Relaxed surfaces of YBeSi2 (Cmcm)

Miller indices refer to the conventional cell with roughly a = 4.0 Å, b = 16.4 Å, c = 3.9 Å. A slab's termination, or an adsorbate's site, needn't be the most stable one. Unless it was free, the lattice is the bulk crystal's, which may come from another functional.

A (001) slab (6 Be, 12 Si and 6 Y atoms), relaxed in r2SCAN+rVV10:
24
Lattice="4.0171 0 0 2.0085 7.987 0 0 0 25.2942" pbc="T T F"
Si 4.017 7.459 7.613
Si 2.009 4.024 7.734
Be 4.017 5.159 7.767
Y 4.017 1.769 7.875
Si 2.009 0.596 9.658
Be 2.009 2.797 9.72
Y 2.009 6.342 9.668
Si 4.017 3.998 9.757
Si 2.009 4.018 11.631
Y 4.017 1.691 11.678
Be 4.017 5.181 11.69
Si 4.017 7.383 11.661
Si 2.009 0.604 13.633
Be 2.009 2.806 13.604
Y 2.009 6.296 13.616
Si 4.017 3.969 13.663
Si 2.009 3.989 15.537
Y 4.017 1.645 15.626
Be 4.017 5.19 15.574
Si 4.017 7.391 15.636
Y 2.009 6.218 17.419
Be 2.009 2.828 17.527
Si 4.017 3.963 17.56
Si 2.009 0.528 17.682

A (131) slab (10 Be, 20 Si and 10 Y atoms), relaxed in r2SCAN+rVV10:
40
Lattice="5.6673 0 0 1.3963 9.0476 0 0 0 26.7075" pbc="T T F"
Be 4.929 4.022 7.858
Si 6.434 7.782 7.922
Si 0.791 2.466 8.326
Si 3.399 2.48 8.3
Y 2.068 5.149 8.339
Si 4.87 6.144 8.431
Y 3.52 8.781 8.593
Be 4.914 0.77 8.835
Be 2.126 2.909 10.204
Si 3.609 6.548 10.497
Si 0.722 1.205 10.77
Si 3.55 1.201 10.805
Y 4.959 3.879 10.766
Y 6.395 7.541 11
Si 2.126 4.875 11.209
Be 3.53 8.53 11.538
Be 5.012 1.552 12.604
Si 6.409 5.273 13.042
Y 2.144 2.549 13.2
Si 4.984 8.925 13.324
Si 2.135 8.899 13.384
Y 3.579 6.227 13.507
Si 4.98 3.504 13.666
Be 6.377 7.225 14.103
Be 2.192 0.247 15.169
Si 3.596 3.902 15.498
Y 4.994 1.236 15.707
Y 0.764 4.898 15.942
Si 2.172 7.575 15.902
Si 5 7.572 15.937
Si 2.113 2.228 16.21
Be 3.596 5.868 16.504
Be 6.475 8.007 17.873
Y 3.599 9.043 18.115
Si 0.852 2.633 18.277
Y 3.654 3.628 18.368
Si 2.323 6.296 18.407
Si 4.931 6.311 18.381
Si 4.956 0.994 18.785
Be 0.793 4.755 18.85

A (111) slab (8 Be, 16 Si and 8 Y atoms), relaxed in r2SCAN+rVV10:
32
Lattice="5.6673 0 0 -1.4237 8.1117 0 0 0 26.4616" pbc="T T F"
Si 3.392 3.476 7.972
Si 3.551 7.993 8.446
Y 2.012 1.014 8.785
Be 4.785 2.042 8.855
Be 1.945 4.421 9.279
Si 1.945 6.618 9.421
Y -0.866 5.556 9.519
Si 0.563 3.011 10.427
Si 3.442 3.067 10.39
Si 0.731 7.559 11.256
Y 4.921 0.501 11.475
Be 2.09 1.656 11.593
Be 4.889 3.944 12.027
Y 2.121 5.102 12.259
Si -0.731 6.138 12.388
Si 0.774 2.602 13.2
Si 3.552 2.541 13.262
Si 3.633 7.115 14.073
Y 2.205 0.04 14.203
Be 5.104 1.198 14.434
Be 2.236 3.486 14.869
Y -0.595 4.641 14.987
Si 2.171 5.695 15.205
Si 3.763 2.131 16.034
Si 0.884 2.076 16.072
Y 3.768 7.698 16.943
Si 0.957 6.636 17.041
Be 2.381 0.722 17.182
Be -0.459 3.1 17.606
Y 2.313 4.129 17.676
Si -0.649 5.261 18.015
Si 0.934 1.666 18.49
